Relaxed structures from a DFT study of anatase TiO2 with 1 La for Ti and 1 interstitial H in 8 formula units; lowest arrangement found, stress-free

They can include metastable forms, forms that only their symmetry keeps from distorting, and reference structures, such as a clean host or a free molecule. Many lattices were held, and may come from another functional. Learned potentials proposed many of the starting structures, and made any amorphous part.

A crystal, started in the anatase structure (1 H, 1 La, 16 O and 7 Ti atoms), loosely relaxed in PBEsol with the lattice free:
25
Lattice="3.7927 3.7367 -0.0384 3.7969 -3.7404 -0.0699 0.1329 -0.033 -10.3652" pbc="T T T"
O 4.159 -1.92 -10.252
O 4.338 1.814 -10.137
O 7.263 -0.197 -8.798
O 3.484 0.07 -8.745
Ti 3.809 1.806 -8.164
La 3.807 -1.932 -7.824
O 5.286 1.831 -7.084
O 2.29 1.821 -6.981
O 3.822 -1.409 -5.43
H 3.83 -0.419 -5.254
Ti 2.116 1.866 -5.05
Ti 5.568 1.866 -5.034
O 3.846 1.317 -4.932
O 6.09 -0.031 -4.764
O 1.598 -0.026 -4.696
O 2.059 -1.885 -3.073
O 5.675 -1.887 -3.131
Ti 5.792 -0.043 -2.686
Ti 1.956 -0.007 -2.628
O 3.878 0.042 -2.286
O 3.878 3.618 -2.221
O 5.809 -0.062 -0.771
O 2.015 0.046 -0.713
Ti 3.898 -0.019 -0.295
Ti 0.103 -0.015 -0.217

A crystal, started in the anatase structure (1 H, 1 La, 16 O and 7 Ti atoms), loosely relaxed in PBEsol with the lattice free:
25
Lattice="3.8713 3.7056 0.0202 3.8705 -3.7048 -0.0199 0.0003 -0.0463 -10.4167" pbc="T T T"
O 3.848 -1.918 -10.177
O 3.843 0.312 -8.581
O 3.836 3.222 -8.628
La 3.836 -1.951 -7.889
Ti 3.837 1.748 -7.53
O 5.921 -1.768 -6.938
O 5.623 1.949 -6.917
O 3.837 1.384 -5.357
O 3.839 -1.463 -5.272
H 3.837 -0.465 -5.218
Ti 2.014 1.811 -4.99
Ti 5.648 1.81 -4.99
O 6.069 -0.002 -4.653
O 1.615 -0.003 -4.644
O 2.07 1.828 -3.02
O 5.62 1.825 -3.016
Ti 1.898 -0.02 -2.545
Ti 5.878 -0.013 -2.547
O 3.85 -3.57 -2.25
O 3.838 -0.201 -2.266
O 5.797 -0.053 -0.658
O 1.908 -0.033 -0.656
Ti 3.852 -0.085 -0.359
O 3.868 1.785 -0.328
Ti 3.852 3.534 -0.216

A crystal, started in the anatase structure (LaTi7HO16), loosely relaxed in PBEsol with the lattice free:
{"group": "Cm", "cell": {"a": 7.437, "b": 7.721, "c": 10.435, "beta": 90.19}, "sites": [["H", "2a", 0.1804, 0, 0.7496], ["La", "2a", 0.4806, 0, 0.4907], ["O", "2a", 0.0482, 0, 0.736], ["O", "2a", 0.1763, 0, 0.4229], ["O", "2a", 0.2121, 0.5, 0.0336], ["O", "2a", 0.2486, 0, 0.0306], ["O", "2a", 0.2832, 0.5, 0.4184], ["O", "2a", 0.4422, 0, 0.7378], ["O", "2a", 0.4769, 0, 0.2714], ["O", "2a", 0.4839, 0.5, 0.2167], ["O", "4b", 0.2281, 0.2826, 0.8035], ["O", "4b", 0.2304, 0.2511, 0.185], ["O", "4b", 0.4576, 0.2716, 0.5849], ["O", "4b", 0.479, 0.2638, 0.9569], ["Ti", "2a", 0.2366, 0, 0.2137], ["Ti", "2a", 0.2492, 0.5, 0.2247], ["Ti", "2a", 0.4828, 0.5, 0.5224], ["Ti", "4b", 0.2275, 0.2564, 0.0031], ["Ti", "4b", 0.4724, 0.2391, 0.7685]]}

A crystal, started in the anatase structure (1 H, 1 La, 16 O and 7 Ti atoms), relaxed in PBEsol with the lattice free:
25
Lattice="3.7481 3.7461 -0.0581 3.7554 -3.7526 -0.0544 0.1341 0.0103 -10.4323" pbc="T T T"
La 0.227 -0.044 -10.411
Ti 3.964 -0.041 -10.147
O 4.31 -1.772 -9.559
O 4.302 1.689 -9.55
O 3.395 -0.043 -8.178
O 7.369 -0.049 -8.101
Ti 3.732 -1.904 -7.67
Ti 3.727 1.83 -7.652
O 5.592 -1.865 -7.201
O 5.589 1.749 -7.201
O 3.746 -1.742 -5.687
O 3.742 1.748 -5.642
Ti 5.614 -1.877 -5.271
Ti 5.646 1.83 -5.28
O 1.735 -0.026 -4.769
O 5.78 -0.024 -4.827
O 2.243 -1.862 -3.161
O 5.356 -1.859 -3.212
O 3.791 0.564 -2.964
Ti 1.925 -0.091 -2.841
Ti 5.679 -0.094 -2.822
H 3.794 1.541 -2.793
O 3.814 3.429 -2.425
O 5.335 -0.057 -0.915
O 2.37 -0.059 -0.81

A crystal, started in the anatase structure (1 H, 1 La, 16 O and 7 Ti atoms), relaxed in r2SCAN+rVV10 with the lattice free:
25
Lattice="3.7467 3.7361 -0.0584 3.7514 -3.7405 -0.0822 0.1726 -0.0279 -10.4714" pbc="T T T"
La 0.296 -0.045 -10.446
Ti 4.025 -0.051 -10.204
O 4.386 -1.765 -9.59
O 4.369 1.664 -9.583
O 3.361 -0.057 -8.243
O 7.375 -0.064 -8.155
Ti 3.734 -1.903 -7.714
Ti 3.732 1.802 -7.683
O 5.592 -1.864 -7.24
O 5.591 1.708 -7.231
O 3.751 -1.719 -5.733
O 3.751 1.694 -5.677
Ti 5.62 -1.893 -5.318
Ti 5.657 1.801 -5.313
O 5.826 -0.049 -4.861
O 1.714 -0.049 -4.791
O 2.266 -1.883 -3.189
O 5.355 -1.879 -3.246
O 3.804 0.517 -3.026
Ti 1.929 -0.118 -2.86
Ti 5.696 -0.119 -2.853
H 3.808 1.471 -2.813
O 3.831 3.379 -2.425
O 5.345 -0.039 -0.948
O 2.4 -0.045 -0.84

A crystal, started in the anatase structure (1 H, 1 La, 16 O and 7 Ti atoms), relaxed in LDA with the lattice free:
25
Lattice="3.703 3.6955 -0.0616 3.7126 -3.7046 -0.0708 0.1611 -0.0078 -10.384" pbc="T T T"
La 0.27 -0.062 -10.365
Ti 3.963 -0.057 -10.107
O 4.335 -1.763 -9.513
O 4.332 1.644 -9.498
O 3.318 -0.063 -8.185
O 7.273 -0.073 -8.103
Ti 3.688 -1.897 -7.653
Ti 3.685 1.779 -7.625
O 5.53 -1.868 -7.178
O 5.528 1.686 -7.171
O 3.709 -1.699 -5.688
O 3.706 1.705 -5.631
Ti 5.556 -1.872 -5.26
Ti 5.591 1.795 -5.259
O 5.737 -0.039 -4.811
O 1.711 -0.037 -4.746
O 5.269 -1.85 -3.213
O 2.264 -1.849 -3.157
O 3.759 0.593 -2.964
Ti 1.924 -0.088 -2.821
Ti 5.613 -0.093 -2.824
H 3.765 1.577 -2.768
O 3.78 3.327 -2.417
O 5.282 -0.054 -0.932
O 2.36 -0.053 -0.832
